Relaxed structures from a DFT study of the reaction O-H* + O-Zr(C5H5)(NMe2)2* → (O)2Zr(C5H5)(NMe2)* + HNMe2 (later ligand exchange; following O-H* + ZrCp(NMe2)3 → O-Zr(C5H5)(NMe2)2* + HNMe2; the grafted Zr is bonded to two O of the surface) on amorphous InGaZnO4 with 6.9 OH per nm²

They can include metastable forms and reference structures, such as a clean host or a free molecule. Learned potentials proposed many of the starting structures, and made any amorphous part.

A slab (C9Ga12H30In12N2O55Zn12Zr), relaxed in r2SCAN+rVV10 with the first 49 atoms held:
133
Lattice="10.829 0 0 0.3179 10.7511 0 0 0 27.5" pbc="T T F"
H 6.159 1.301 6.038
H 9.985 6.903 6
O 6.706 1.677 6.732
H 1.831 8.44 6.737
O 10.09 6.826 6.95
O 8.868 9.608 7.05
H 6.772 5.285 7.134
O 2.513 8.651 7.381
H 3.297 10.146 7.561
Zn 3.717 7.121 7.902
Zn 6.086 3.032 8.03
O 6.423 4.947 7.963
O 2.601 5.678 8.016
In 7.698 0.346 8.124
Zn 0.766 6.134 8.088
Ga 9.493 8.29 8.071
O 3.888 10.652 8.162
O 5.386 7.717 8.442
O 4.489 2.702 9.114
O 0.259 7.92 9.051
O 1.716 3.176 9.243
Zn 1.709 9.127 9.236
Ga 4.83 9.322 9.173
O 7.258 2.042 9.269
In 2.622 1.39 9.402
H 9.552 5.044 9.396
O 10.501 5.272 9.447
O 6.345 10.305 9.376
O 8.415 7.617 9.45
In 3.377 4.463 9.578
In 6.727 6.307 9.645
O 9.246 10.389 9.787
O 0.994 0.127 9.881
O 3.435 8.629 10.243
In 5.629 1.426 10.6
O 8.09 4.944 10.619
O 4.987 5.459 10.582
Ga 10.218 0.599 10.681
O 9.913 2.411 10.734
Zn 8.079 2.971 10.749
In 10.23 7.105 10.838
In 7.68 9.351 10.783
In 0.573 3.853 10.89
O 3.678 0.929 11.12
O 2.184 5.177 11.183
Zn 4.381 7.154 11.381
O 6.287 7.765 11.385
O 6.467 2.804 11.964
Zn 2.419 8.977 11.968
O 0.559 8.51 11.878
O 6.572 0.069 11.969
O 1.534 2.333 12.105
O 10.388 5.544 12.205
Zn 5.666 4.559 12.277
Ga 8.672 4.982 12.431
O 9.973 0.333 12.53
O 8.76 8.321 12.47
Ga 2.888 1.197 12.879
O 3.312 7.326 12.905
Ga 7.101 7.559 13.062
Ga 10.289 9.328 13.107
O 8.912 3.322 13.213
O 7.183 5.73 13.221
In 2.323 5.436 13.263
O 3.025 10.118 13.332
In 10.756 2.176 13.446
In 6.516 1.23 13.608
O 4.292 4.633 13.674
O 4.437 1.68 13.893
O 5.993 8.446 14.203
Zn 4.078 8.628 14.173
O 0.941 4.074 14.421
O 1.621 1.357 14.494
O 1.232 6.633 14.701
Ga 4.759 3.268 14.798
O 10.765 9.539 14.877
O 6.611 2.865 15.021
Ga 8.395 3.345 15.011
O 7.768 10.72 15.018
H 5.987 5.812 15.174
H 1.746 7.301 15.2
Zn 1.853 10.311 15.234
O 9.722 2.088 15.436
Ga 0.175 5.351 15.624
Ga 6.95 9.187 15.61
Zn 9.238 0.269 15.712
O 9.06 4.928 15.657
O 8.255 7.879 15.748
O 2.886 8.701 15.741
In 1.468 2.628 16.118
O 6.184 5.654 16.107
O 3.606 3.254 16.28
Zn 10.129 8.338 16.332
Ga 7.903 6.202 16.441
H 3.401 8.79 16.553
H 3.692 4.068 16.792
O 1.423 0.714 17.03
O 10.492 6.608 16.999
O 5.801 9.376 17.002
O 0.777 4.302 17.129
H 5.683 10.302 17.235
O 9.931 10.035 17.374
H 0.696 0.457 17.612
H 9.96 2.029 18.059
H 1.825 7.016 18.082
H 9.259 10.045 18.061
H 6.62 4.604 18.397
N 8.129 6.101 18.384
Zr 10.37 5.188 18.555
H 9.197 7.909 18.713
H 7.418 8.09 18.74
H 6.051 6.216 18.793
C 10.005 2.644 18.947
C 6.884 5.518 18.926
C 8.26 7.438 19.008
H 1.295 8.424 19.011
C 1.596 7.366 19.088
H 7.887 3.219 19.211
H 1.342 2.656 19.467
C 8.911 3.303 19.532
C 0.335 2.983 19.684
N 0.557 6.559 19.71
H 2.522 7.332 19.68
H 6.986 5.303 19.994
H 8.274 7.334 20.1
C 9.388 4.055 20.639
C 10.778 3.832 20.739
C 0.403 6.94 21.094
H 11.011 8.015 21.176
H 8.787 4.652 21.309
H 0.613 4.265 21.469
H 10.413 6.403 21.571
H 1.319 6.759 21.679

A slab (C9Ga12H30In12N2O55Zn12Zr), relaxed in r2SCAN+rVV10 with the first 49 atoms held:
133
Lattice="10.829 0 0 0.3179 10.7511 0 0 0 27.5" pbc="T T F"
H 6.159 1.301 6.038
H 9.985 6.903 6
O 6.706 1.677 6.732
H 1.831 8.44 6.737
O 10.09 6.826 6.95
O 8.868 9.608 7.05
H 6.772 5.285 7.134
O 2.513 8.651 7.381
H 3.297 10.146 7.561
Zn 3.717 7.121 7.902
Zn 6.086 3.032 8.03
O 6.423 4.947 7.963
O 2.601 5.678 8.016
In 7.698 0.346 8.124
Zn 0.766 6.134 8.088
Ga 9.493 8.29 8.071
O 3.888 10.652 8.162
O 5.386 7.717 8.442
O 4.489 2.702 9.114
O 0.259 7.92 9.051
O 1.716 3.176 9.243
Zn 1.709 9.127 9.236
Ga 4.83 9.322 9.173
O 7.258 2.042 9.269
In 2.622 1.39 9.402
H 9.552 5.044 9.396
O 10.501 5.272 9.447
O 6.345 10.305 9.376
O 8.415 7.617 9.45
In 3.377 4.463 9.578
In 6.727 6.307 9.645
O 9.246 10.389 9.787
O 0.994 0.127 9.881
O 3.435 8.629 10.243
In 5.629 1.426 10.6
O 8.09 4.944 10.619
O 4.987 5.459 10.582
Ga 10.218 0.599 10.681
O 9.913 2.411 10.734
Zn 8.079 2.971 10.749
In 10.23 7.105 10.838
In 7.68 9.351 10.783
In 0.573 3.853 10.89
O 3.678 0.929 11.12
O 2.184 5.177 11.183
Zn 4.381 7.154 11.381
O 6.287 7.765 11.385
O 6.467 2.804 11.964
Zn 2.419 8.977 11.968
O 0.564 8.506 11.877
O 6.587 0.076 11.975
O 1.526 2.33 12.101
O 10.389 5.546 12.207
Zn 5.669 4.558 12.28
Ga 8.671 4.984 12.43
O 9.968 0.332 12.528
O 8.766 8.32 12.457
Ga 2.879 1.197 12.871
O 3.313 7.33 12.908
Ga 7.111 7.558 13.061
Ga 10.292 9.326 13.1
O 8.913 3.328 13.214
O 7.183 5.729 13.228
In 2.321 5.44 13.261
O 3.017 10.121 13.329
In 10.748 2.173 13.446
In 6.499 1.214 13.629
O 4.289 4.639 13.676
O 4.426 1.676 13.887
O 5.998 8.477 14.169
Zn 4.083 8.639 14.167
O 0.935 4.074 14.419
O 1.618 1.364 14.489
O 1.248 6.631 14.715
Ga 4.738 3.26 14.786
O 10.764 9.556 14.867
O 6.595 2.889 15.01
Ga 8.386 3.342 15.008
O 7.695 10.726 15.107
H 6.007 5.874 15.234
H 1.765 7.294 15.216
Zn 1.843 10.317 15.223
O 9.697 2.071 15.424
Ga 0.179 5.343 15.624
O 8.323 7.863 15.647
Ga 6.957 9.135 15.622
Zn 9.202 0.26 15.723
O 9.061 4.91 15.68
O 2.9 8.724 15.746
In 1.468 2.619 16.12
O 6.196 5.82 16.18
O 3.595 3.259 16.273
Zn 10.164 8.337 16.31
Ga 7.97 6.236 16.457
H 3.403 8.879 16.556
H 3.676 4.07 16.789
O 1.394 0.707 17.022
O 10.497 6.604 16.993
O 0.789 4.298 17.128
H 5.618 8.063 17.091
O 5.843 9.004 17.053
O 9.929 10.02 17.371
H 0.658 0.451 17.594
H 1.87 6.966 18.031
H 9.927 2.034 18.065
H 9.255 10.015 18.056
H 6.635 4.684 18.431
N 8.18 6.142 18.406
Zr 10.401 5.183 18.562
H 9.306 7.914 18.743
H 7.534 8.146 18.803
H 6.114 6.305 18.861
C 9.993 2.649 18.952
C 6.934 5.584 18.964
C 1.673 7.322 19.041
C 8.361 7.466 19.046
H 1.385 8.384 18.968
H 7.89 3.26 19.245
H 1.337 2.617 19.447
C 8.919 3.327 19.552
H 2.614 7.277 19.61
C 0.339 2.963 19.676
N 0.639 6.532 19.693
H 7.048 5.357 20.029
H 8.391 7.346 20.136
C 10.812 3.819 20.735
C 9.425 4.069 20.653
C 0.525 6.919 21.08
H 0.323 7.997 21.165
H 8.844 4.676 21.332
H 0.664 4.238 21.458
H 10.539 6.395 21.578
H 1.453 6.723 21.642

A slab (C9Ga12H30In12N2O55Zn12Zr), relaxed in r2SCAN+rVV10 with the first 49 atoms held:
133
Lattice="10.829 0 0 0.3179 10.7511 0 0 0 27.5" pbc="T T F"
H 6.159 1.301 6.038
H 9.985 6.903 6
O 6.706 1.677 6.732
H 1.831 8.44 6.737
O 10.09 6.826 6.95
O 8.868 9.608 7.05
H 6.772 5.285 7.134
O 2.513 8.651 7.381
H 3.297 10.146 7.561
Zn 3.717 7.121 7.902
Zn 6.086 3.032 8.03
O 6.423 4.947 7.963
O 2.601 5.678 8.016
In 7.698 0.346 8.124
Zn 0.766 6.134 8.088
Ga 9.493 8.29 8.071
O 3.888 10.652 8.162
O 5.386 7.717 8.442
O 4.489 2.702 9.114
O 0.259 7.92 9.051
O 1.716 3.176 9.243
Zn 1.709 9.127 9.236
Ga 4.83 9.322 9.173
O 7.258 2.042 9.269
In 2.622 1.39 9.402
H 9.552 5.044 9.396
O 10.501 5.272 9.447
O 6.345 10.305 9.376
O 8.415 7.617 9.45
In 3.377 4.463 9.578
In 6.727 6.307 9.645
O 9.246 10.389 9.787
O 0.994 0.127 9.881
O 3.435 8.629 10.243
In 5.629 1.426 10.6
O 8.09 4.944 10.619
O 4.987 5.459 10.582
Ga 10.218 0.599 10.681
O 9.913 2.411 10.734
Zn 8.079 2.971 10.749
In 10.23 7.105 10.838
In 7.68 9.351 10.783
In 0.573 3.853 10.89
O 3.678 0.929 11.12
O 2.184 5.177 11.183
Zn 4.381 7.154 11.381
O 6.287 7.765 11.385
O 6.467 2.804 11.964
Zn 2.419 8.977 11.968
O 0.559 8.511 11.877
O 6.571 0.068 11.97
O 1.536 2.332 12.102
O 10.389 5.544 12.205
Zn 5.665 4.56 12.278
Ga 8.673 4.982 12.432
O 9.971 0.334 12.53
O 8.761 8.32 12.47
Ga 2.892 1.196 12.879
O 3.309 7.323 12.905
Ga 7.102 7.557 13.06
Ga 10.288 9.33 13.105
O 8.913 3.317 13.207
O 7.181 5.729 13.217
In 2.319 5.433 13.267
O 3.036 10.114 13.331
In 10.757 2.177 13.443
In 6.52 1.234 13.608
O 4.293 4.634 13.676
O 4.44 1.682 13.896
O 6.001 8.443 14.21
Zn 4.087 8.619 14.17
O 0.951 4.069 14.423
O 1.619 1.347 14.487
O 1.229 6.627 14.719
Ga 4.761 3.27 14.8
O 10.769 9.542 14.872
O 6.617 2.87 15.022
Ga 8.401 3.353 15.008
O 7.774 10.721 15.015
H 6.006 5.816 15.182
H 1.751 7.282 15.227
Zn 1.863 10.298 15.222
O 9.726 2.096 15.437
O 9.069 4.954 15.612
Ga 0.174 5.339 15.635
Ga 6.96 9.188 15.613
Zn 9.242 0.278 15.716
O 2.896 8.688 15.736
O 8.265 7.88 15.761
In 1.469 2.61 16.113
O 6.203 5.653 16.113
O 3.604 3.251 16.281
Zn 10.14 8.336 16.312
Ga 7.922 6.2 16.449
H 3.407 8.778 16.55
H 3.683 4.064 16.795
O 1.438 0.689 17.017
O 10.506 6.618 17.027
O 5.828 9.37 17.02
O 0.733 4.257 17.124
H 5.689 10.295 17.243
O 9.915 10.03 17.373
H 0.731 0.42 17.616
H 9.22 10.04 18.037
H 10.282 2.024 18.266
H 6.691 4.524 18.37
N 8.159 6.06 18.387
H 2.03 7.99 18.501
Zr 10.467 5.234 18.589
H 9.185 7.885 18.735
H 6.072 6.119 18.761
H 7.421 8.024 18.826
H 0.319 8.257 18.829
C 6.921 5.442 18.907
C 10.211 2.697 19.107
H 8.05 3.153 19.123
C 8.277 7.373 19.052
C 1.226 7.814 19.234
C 9.028 3.307 19.548
N 1.074 6.4 19.54
H 3.167 6.236 19.689
H 1.481 2.864 19.823
C 0.445 3.152 19.924
H 7.005 5.225 19.975
H 8.322 7.241 20.14
H 1.483 8.376 20.143
C 2.259 5.977 20.259
H 2.28 4.904 20.426
C 9.351 4.15 20.643
C 10.732 4.027 20.888
H 8.665 4.754 21.217
H 2.346 6.48 21.235
H 0.448 4.553 21.655

A slab (C9Ga12H30In12N2O55Zn12Zr), relaxed in r2SCAN+rVV10 with the first 49 atoms held:
133
Lattice="10.829 0 0 0.3179 10.7511 0 0 0 27.5" pbc="T T F"
H 6.159 1.301 6.038
H 9.985 6.903 6
O 6.706 1.677 6.732
H 1.832 8.44 6.737
O 10.09 6.826 6.95
O 8.868 9.608 7.05
H 6.772 5.285 7.134
O 2.513 8.651 7.381
H 3.297 10.146 7.561
Zn 3.717 7.121 7.902
Zn 6.086 3.032 8.03
O 6.423 4.947 7.963
O 2.601 5.678 8.016
In 7.698 0.346 8.124
Zn 0.766 6.134 8.088
Ga 9.493 8.29 8.071
O 3.888 10.652 8.162
O 5.386 7.717 8.442
O 4.489 2.702 9.114
O 0.259 7.92 9.051
O 1.716 3.176 9.243
Zn 1.709 9.127 9.236
Ga 4.83 9.322 9.173
O 7.258 2.042 9.269
In 2.622 1.39 9.402
H 9.552 5.044 9.396
O 10.501 5.272 9.447
O 8.415 7.617 9.45
O 6.345 10.305 9.376
In 3.377 4.463 9.578
In 6.727 6.307 9.645
O 9.246 10.39 9.787
O 0.994 0.127 9.881
O 3.435 8.628 10.243
In 5.629 1.426 10.6
O 8.09 4.944 10.619
O 4.987 5.459 10.582
Ga 10.218 0.599 10.681
O 9.913 2.411 10.734
Zn 8.079 2.971 10.749
In 10.23 7.105 10.838
In 7.68 9.351 10.783
In 0.573 3.853 10.89
O 3.678 0.929 11.12
O 2.184 5.177 11.183
Zn 4.381 7.154 11.381
O 6.286 7.765 11.385
O 6.467 2.804 11.964
Zn 2.419 8.978 11.968
O 0.564 8.505 11.882
O 6.585 0.073 11.981
O 1.533 2.367 12.123
O 10.401 5.542 12.211
Zn 5.677 4.568 12.291
Ga 8.682 4.975 12.436
O 9.958 0.34 12.521
O 8.771 8.318 12.457
Ga 2.885 1.195 12.864
O 3.297 7.316 12.895
Ga 7.123 7.537 13.051
Ga 10.291 9.338 13.094
O 8.906 3.314 13.213
O 7.19 5.716 13.221
In 2.315 5.413 13.278
O 3.064 10.109 13.311
In 10.741 2.177 13.456
In 6.516 1.237 13.624
O 4.286 4.635 13.683
O 4.435 1.669 13.876
Zn 4.108 8.614 14.128
O 6.015 8.409 14.196
O 1.621 1.318 14.446
O 0.931 4.045 14.534
Ga 4.736 3.249 14.775
O 10.802 9.609 14.839
O 1.427 6.524 14.871
O 6.596 2.923 15.019
Ga 8.396 3.363 15.022
O 7.332 0 15.133
Zn 1.888 10.284 15.196
H 1.905 7.266 15.291
O 9.696 2.066 15.424
H 6.108 6.302 15.61
Ga 6.944 9.131 15.634
Zn 9.161 0.269 15.736
O 9.103 4.91 15.651
O 8.387 8.002 15.747
O 2.968 8.72 15.733
Ga 0.207 5.347 15.771
In 1.496 2.531 16.094
O 3.604 3.187 16.267
Zn 10.286 8.438 16.313
O 6.465 6.119 16.488
H 3.543 8.88 16.495
Ga 8.432 6.352 16.643
H 3.581 3.998 16.789
H 3.344 6.15 16.925
O 10.375 6.673 16.923
O 1.417 0.653 17.021
O 5.783 8.874 17.013
O 0.985 4.246 17.181
O 10.032 10.109 17.385
H 0.6 0.404 17.483
H 7.063 4.285 18.017
C 3.66 6.259 17.955
H 0.652 4.353 18.075
H 9.379 10.058 18.091
Zr 5.928 7.405 18.282
H 4.796 4.384 18.398
H 6.997 10.36 18.408
H 2.865 8.281 18.462
H 8.72 4.178 18.641
N 7.91 6.151 18.561
C 4.415 5.342 18.723
C 7.755 4.696 18.752
C 3.422 7.402 18.755
H 9.877 6.116 19.352
H 9.084 7.694 19.398
C 8.92 6.623 19.515
C 7.138 10.089 19.455
N 6.685 8.74 19.71
H 8.203 10.222 19.73
H 7.378 4.472 19.757
C 4.639 5.915 19.995
C 4.032 7.19 20.012
H 6.267 0.07 20.065
H 8.594 6.435 20.544
H 5.19 5.458 20.804
H 4.038 7.889 20.834
C 6.815 8.461 21.124
H 6.519 7.438 21.363
H 7.85 8.592 21.475
H 6.19 9.142 21.725

A slab (C9Ga12H30In12N2O55Zn12Zr), relaxed in r2SCAN+rVV10 with the first 49 atoms held:
133
Lattice="10.829 0 0 0.3179 10.7511 0 0 0 30" pbc="T T F"
H 6.159 1.301 6.038
H 9.985 6.903 6
O 6.706 1.677 6.732
H 1.831 8.44 6.737
O 10.09 6.826 6.95
O 8.868 9.608 7.05
H 6.772 5.285 7.134
O 2.513 8.651 7.381
H 3.297 10.146 7.561
Zn 3.717 7.121 7.902
Zn 6.086 3.032 8.03
O 6.423 4.947 7.963
O 2.601 5.678 8.016
In 7.698 0.346 8.124
Zn 0.766 6.134 8.088
Ga 9.493 8.29 8.071
O 3.888 10.652 8.162
O 5.386 7.717 8.442
O 4.489 2.702 9.114
O 0.259 7.92 9.051
O 1.716 3.176 9.243
Zn 1.709 9.127 9.236
Ga 4.83 9.322 9.173
O 7.258 2.042 9.269
In 2.622 1.39 9.402
H 9.552 5.044 9.396
O 10.501 5.272 9.447
O 6.345 10.305 9.376
O 8.415 7.617 9.45
In 3.377 4.463 9.578
In 6.727 6.307 9.645
O 9.246 10.389 9.787
O 0.994 0.127 9.881
O 3.435 8.629 10.243
In 5.629 1.426 10.6
O 8.09 4.944 10.619
O 4.987 5.459 10.582
Ga 10.218 0.599 10.681
O 9.913 2.411 10.734
Zn 8.079 2.971 10.749
In 10.23 7.105 10.838
In 7.68 9.351 10.783
In 0.573 3.853 10.89
O 3.678 0.929 11.12
O 2.184 5.177 11.183
Zn 4.381 7.154 11.381
O 6.287 7.765 11.385
O 6.467 2.804 11.964
Zn 2.419 8.977 11.968
O 0.559 8.51 11.878
O 6.571 0.068 11.969
O 1.534 2.333 12.104
O 10.388 5.544 12.205
Zn 5.667 4.56 12.277
Ga 8.672 4.982 12.431
O 9.972 0.333 12.53
O 8.76 8.321 12.47
Ga 2.889 1.197 12.879
O 3.312 7.327 12.905
Ga 7.101 7.558 13.062
Ga 10.289 9.328 13.107
O 8.913 3.321 13.213
O 7.183 5.73 13.221
In 2.323 5.436 13.263
O 3.026 10.118 13.332
In 10.756 2.175 13.446
In 6.517 1.231 13.608
O 4.293 4.634 13.674
O 4.437 1.68 13.894
O 5.993 8.445 14.204
Zn 4.079 8.628 14.173
O 0.941 4.075 14.422
O 1.62 1.357 14.494
O 1.236 6.633 14.704
Ga 4.759 3.268 14.797
O 10.765 9.539 14.877
O 6.612 2.865 15.021
Ga 8.395 3.345 15.011
O 7.769 10.72 15.016
H 5.988 5.813 15.177
H 1.751 7.3 15.204
Zn 1.853 10.311 15.234
O 9.722 2.089 15.436
Ga 0.176 5.352 15.626
Ga 6.951 9.188 15.609
Zn 9.238 0.269 15.713
O 9.061 4.929 15.655
O 8.256 7.879 15.749
O 2.886 8.701 15.741
In 1.468 2.628 16.117
O 6.186 5.654 16.109
O 3.607 3.254 16.28
Zn 10.13 8.338 16.333
Ga 7.905 6.202 16.442
H 3.401 8.789 16.554
H 3.693 4.068 16.792
O 1.424 0.715 17.03
O 10.493 6.608 17
O 5.803 9.379 17.002
O 0.778 4.302 17.13
H 5.682 10.305 17.231
O 9.931 10.035 17.374
H 0.7 0.458 17.614
H 9.962 2.028 18.06
H 1.827 7.012 18.083
H 9.258 10.044 18.06
H 6.623 4.604 18.399
N 8.131 6.1 18.385
Zr 10.372 5.188 18.557
H 9.201 7.908 18.716
H 7.422 8.091 18.737
H 6.054 6.216 18.793
C 10.007 2.644 18.948
C 6.887 5.518 18.928
C 8.262 7.438 19.008
H 1.309 8.42 19.02
C 1.603 7.36 19.091
H 7.89 3.219 19.213
H 1.345 2.656 19.467
C 8.914 3.303 19.534
C 0.338 2.982 19.684
N 0.56 6.557 19.712
H 2.53 7.317 19.682
H 6.988 5.304 19.996
H 8.273 7.335 20.1
C 9.392 4.054 20.64
C 10.782 3.831 20.739
C 0.408 6.937 21.097
H 11.023 8.014 21.181
H 8.791 4.652 21.31
H 0.617 4.265 21.47
H 10.414 6.405 21.573
H 1.323 6.748 21.682

A slab (C7Ga12H23In12NO55Zn12Zr), relaxed in r2SCAN+rVV10 with the first 49 atoms held:
123
Lattice="10.829 0 0 0.3179 10.7511 0 0 0 30" pbc="T T F"
H 6.159 1.301 6.038
H 9.985 6.903 6
O 6.706 1.677 6.732
H 1.831 8.44 6.737
O 10.09 6.826 6.95
O 8.868 9.608 7.05
H 6.772 5.285 7.134
O 2.513 8.651 7.381
H 3.297 10.146 7.561
Zn 3.717 7.121 7.902
Zn 6.086 3.032 8.03
O 6.423 4.947 7.963
O 2.601 5.678 8.016
In 7.698 0.346 8.124
Zn 0.766 6.134 8.088
Ga 9.493 8.29 8.071
O 3.888 10.652 8.162
O 5.386 7.717 8.442
O 4.489 2.702 9.114
O 0.259 7.92 9.051
O 1.716 3.176 9.243
Zn 1.709 9.127 9.236
Ga 4.83 9.322 9.173
O 7.258 2.042 9.269
In 2.622 1.39 9.402
H 9.552 5.044 9.396
O 10.501 5.272 9.447
O 6.345 10.305 9.376
O 8.415 7.617 9.45
In 3.377 4.463 9.578
In 6.727 6.307 9.645
O 9.246 10.389 9.787
O 0.994 0.127 9.881
O 3.435 8.629 10.243
In 5.629 1.426 10.6
O 8.09 4.944 10.619
O 4.987 5.459 10.582
Ga 10.218 0.599 10.681
O 9.913 2.411 10.734
Zn 8.079 2.971 10.749
In 10.23 7.105 10.838
In 7.68 9.351 10.783
In 0.573 3.853 10.89
O 3.678 0.929 11.12
O 2.184 5.177 11.183
Zn 4.381 7.154 11.381
O 6.287 7.765 11.385
O 6.467 2.804 11.964
Zn 2.419 8.977 11.968
O 0.583 8.458 11.908
O 6.629 0.099 11.979
O 1.541 2.315 12.07
O 10.363 5.492 12.201
Zn 5.674 4.578 12.299
O 9.986 0.295 12.518
Ga 8.668 4.889 12.54
O 8.78 8.307 12.453
Ga 2.932 1.195 12.874
O 3.329 7.318 12.922
Ga 7.12 7.539 13.043
Ga 10.303 9.302 13.107
O 7.157 5.722 13.22
O 8.835 3.182 13.312
In 2.358 5.441 13.255
O 3.07 10.097 13.32
In 10.756 2.147 13.378
In 6.693 1.389 13.557
O 4.271 4.584 13.675
O 4.526 1.623 13.845
Zn 4.127 8.631 14.15
O 6.037 8.47 14.19
O 1.685 1.351 14.437
O 1.071 4.094 14.391
Ga 4.733 3.201 14.767
O 1.271 6.689 14.804
O 10.867 9.552 14.859
O 7.584 0.129 14.996
O 6.604 2.989 15.044
O 9.168 5.12 15.089
Zn 1.957 10.314 15.17
Ga 8.479 3.301 15.291
H 1.851 7.293 15.315
O 9.964 2.065 15.389
Ga 0.234 5.328 15.541
O 8.374 8.091 15.516
Ga 7.014 9.363 15.47
Zn 9.377 0.295 15.728
O 2.962 8.701 15.759
In 1.39 2.589 16.063
Ga 8.4 6.415 16.148
O 3.572 3.184 16.267
Zn 10.299 8.382 16.309
H 3.495 8.856 16.549
O 5.896 9.511 16.899
O 1.514 0.704 17.029
H 3.971 2.72 17.011
O 10.174 6.559 16.99
O 0.534 4.218 17.073
O 8.534 3.427 17.203
H 6.381 4.399 17.229
H 5.846 10.423 17.198
O 10.044 10.021 17.389
H 5.53 5.948 17.518
H 0.759 0.427 17.565
N 7.633 5.974 17.845
C 6.335 5.285 17.86
Zr 9.636 4.649 18.125
H 9.349 10.012 18.052
H 6.804 7.897 18.314
C 7.556 7.19 18.678
H 8.529 7.688 18.696
H 6.096 4.967 18.881
H 0.498 2.524 19.726
H 7.302 6.907 19.705
C 10.666 3.329 20.018
H 8.668 2.348 20.053
C 9.268 3.232 20.203
H 1.223 5.066 20.182
C 0.222 4.669 20.272
C 8.784 4.515 20.534
C 9.891 5.404 20.584
H 7.753 4.772 20.725
H 9.849 6.459 20.81

A slab (C7Ga12H23In12NO55Zn12Zr), relaxed in r2SCAN+rVV10 with the first 49 atoms held:
123
Lattice="10.829 0 0 0.3179 10.7511 0 0 0 30" pbc="T T F"
H 6.159 1.301 6.038
H 9.985 6.903 6
O 6.706 1.677 6.732
H 1.831 8.44 6.737
O 10.09 6.826 6.95
O 8.868 9.608 7.05
H 6.772 5.285 7.134
O 2.513 8.651 7.381
H 3.297 10.146 7.561
Zn 3.717 7.121 7.902
Zn 6.086 3.032 8.03
O 6.423 4.947 7.963
O 2.601 5.678 8.016
In 7.698 0.346 8.124
Zn 0.766 6.134 8.088
Ga 9.493 8.29 8.071
O 3.888 10.652 8.162
O 5.386 7.717 8.442
O 4.489 2.702 9.114
O 0.259 7.92 9.051
O 1.716 3.176 9.243
Zn 1.709 9.127 9.236
Ga 4.83 9.322 9.173
O 7.258 2.042 9.269
In 2.622 1.39 9.402
H 9.552 5.044 9.396
O 10.501 5.272 9.447
O 6.345 10.305 9.376
O 8.415 7.617 9.45
In 3.377 4.463 9.578
In 6.727 6.307 9.645
O 9.246 10.389 9.787
O 0.994 0.127 9.881
O 3.435 8.629 10.243
In 5.629 1.426 10.6
O 8.09 4.944 10.619
O 4.987 5.459 10.582
Ga 10.218 0.599 10.681
O 9.913 2.411 10.734
Zn 8.079 2.971 10.749
In 10.23 7.105 10.838
In 7.68 9.351 10.783
In 0.573 3.853 10.89
O 3.678 0.929 11.12
O 2.184 5.177 11.183
Zn 4.381 7.154 11.381
O 6.287 7.765 11.385
O 6.467 2.804 11.964
Zn 2.419 8.977 11.968
O 0.552 8.511 11.894
O 6.581 0.073 11.979
O 1.53 2.319 12.09
O 10.39 5.539 12.202
Zn 5.675 4.569 12.287
Ga 8.674 4.982 12.441
O 9.958 0.337 12.528
O 8.749 8.315 12.498
Ga 2.882 1.192 12.87
O 3.328 7.34 12.908
Ga 7.08 7.535 13.062
Ga 10.275 9.336 13.115
O 8.89 3.29 13.181
In 2.342 5.44 13.25
O 7.16 5.711 13.192
O 3.026 10.119 13.331
In 10.747 2.181 13.43
In 6.547 1.265 13.607
O 4.271 4.605 13.659
O 4.447 1.643 13.887
Zn 4.097 8.644 14.179
O 6.018 8.405 14.251
O 0.961 4.066 14.395
O 1.603 1.365 14.486
O 1.309 6.623 14.712
Ga 4.704 3.232 14.769
O 10.744 9.603 14.883
O 6.592 2.961 15.026
Ga 8.393 3.422 14.987
O 7.748 10.748 15.052
H 1.815 7.297 15.213
Zn 1.868 10.323 15.227
O 9.071 5.101 15.336
O 9.71 2.163 15.454
Ga 0.201 5.352 15.564
Zn 9.206 0.345 15.742
O 2.876 8.703 15.738
Ga 6.893 9.23 15.663
In 1.39 2.619 16.125
O 8.203 7.998 16.078
O 3.557 3.22 16.26
Zn 10.228 8.493 16.416
H 3.429 8.85 16.52
Ga 8.553 6.324 16.68
H 3.65 3.986 16.837
O 5.538 9.504 16.84
O 10.454 6.668 16.891
O 1.413 0.715 17.028
O 0.678 4.306 17.111
H 5.487 10.412 17.15
O 10.001 10.167 17.422
H 0.679 0.445 17.597
H 1.764 7.001 18.041
H 9.364 10.122 18.141
O 8.436 5.435 18.218
H 9.975 1.94 18.407
Zr 10.389 5.105 18.692
H 1.277 8.492 18.857
C 1.527 7.429 19.017
C 10.099 2.611 19.246
H 1.485 2.673 19.524
H 2.446 7.406 19.623
H 8.015 3.237 19.68
N 0.45 6.707 19.671
C 0.503 3.009 19.827
C 9.063 3.278 19.924
C 0.221 3.921 20.863
C 9.646 4.101 20.914
C 0.268 7.201 21.015
H 10.881 8.28 21.016
H 0.948 4.418 21.487
H 10.263 6.704 21.511
H 9.105 4.743 21.593
H 1.168 7.058 21.635
